Relaxed structures: AlAs0.75P0.25/In0.125Al0.625Ga0.25P on GaAs(001)

Each layer is strained to the substrate's lattice, and an alloy is one quasirandom cell.

A superlattice of the two layers (Al39As18Ga6In3P30), relaxed in r2SCAN:
96
Lattice="7.9917 0 0 0 7.9917 0 0 0 32.8202" pbc="T T T"
Al 4.03 3.999 0.75
Al 7.96 4.009 0.722
Al 0.008 7.978 0.678
Al 3.991 7.987 0.676
As 1.997 4.009 2.121
P 5.997 4.008 2.091
As 2.004 7.977 2.107
As 5.991 7.98 2.078
Al 5.996 2.037 3.434
Al 1.999 1.996 3.507
Al 5.957 5.955 3.476
Al 2.042 5.994 3.551
As 4.023 2.003 4.883
As 7.967 2.003 4.885
P 4.026 5.987 4.887
As 7.968 5.989 4.886
Al 4.045 4.036 6.266
Al 7.946 3.998 6.301
Al 4.051 7.951 6.256
Al 7.939 7.99 6.291
As 2.006 4.002 7.647
As 2.005 7.986 7.642
P 5.989 7.986 7.648
P 5.988 4.002 7.653
Al 5.991 1.995 8.973
Al 5.997 5.998 8.982
Al 2.001 2.001 9.055
Al 1.995 5.992 9.064
As 4.023 1.997 10.427
As 7.966 2.004 10.445
As 4.023 5.997 10.428
As 7.966 5.989 10.445
Al 4.01 0.002 11.841
Al 4.05 3.996 11.835
Al 7.937 4.003 11.883
Al 7.977 7.986 11.86
As 2.026 4.005 13.213
P 5.964 4.005 13.241
As 2.008 7.985 13.257
As 5.982 7.986 13.286
Al 2.018 2.019 14.637
Al 5.971 2.06 14.617
Al 5.929 5.935 14.652
Al 2.061 5.974 14.669
As 7.987 2.112 15.986
As 7.989 5.882 15.97
As 3.999 2.005 16.075
P 3.997 5.984 16.067
Al 0.004 4.007 17.505
Ga 3.99 4.042 17.466
Ga 3.999 7.943 17.457
In 7.986 7.985 17.469
P 2.007 4.009 18.826
P 5.983 4.015 18.81
P 2.097 7.98 18.881
P 5.89 7.973 18.88
Al 5.966 2.009 20.118
Al 2.024 2.006 20.151
Al 2.014 5.987 20.18
Al 5.974 5.983 20.176
P 7.97 1.994 21.424
P 4.015 2.01 21.466
P 3.996 5.985 21.51
P 7.988 5.996 21.483
Ga 4.012 0.019 22.799
Al 7.972 0.02 22.786
Al 4.011 3.98 22.796
Al 7.97 3.974 22.78
P 2.002 3.892 24.043
P 1.993 0.099 24.072
P 5.981 3.992 24.133
P 5.994 0.003 24.158
Al 2.014 2.012 25.471
Al 5.979 2.011 25.478
In 2.012 5.979 25.47
Ga 5.977 5.981 25.479
P 3.998 1.995 26.834
P 0.002 2.091 26.753
P 7.893 5.901 26.848
P 4.089 5.997 26.92
Ga 4.016 0.018 28.218
In 7.98 0.023 28.218
Ga 4.019 3.977 28.201
Al 7.973 3.973 28.196
P 1.999 3.992 29.51
P 2.099 0.003 29.622
P 5.997 3.971 29.553
P 5.898 0.018 29.65
Al 2.019 2.028 30.887
Al 5.977 2.016 30.92
Al 2.021 5.963 30.874
Al 5.975 5.971 30.878
P 0.008 2.009 32.208
P 3.991 2.028 32.235
P 0.001 5.981 32.174
P 3.998 5.962 32.215
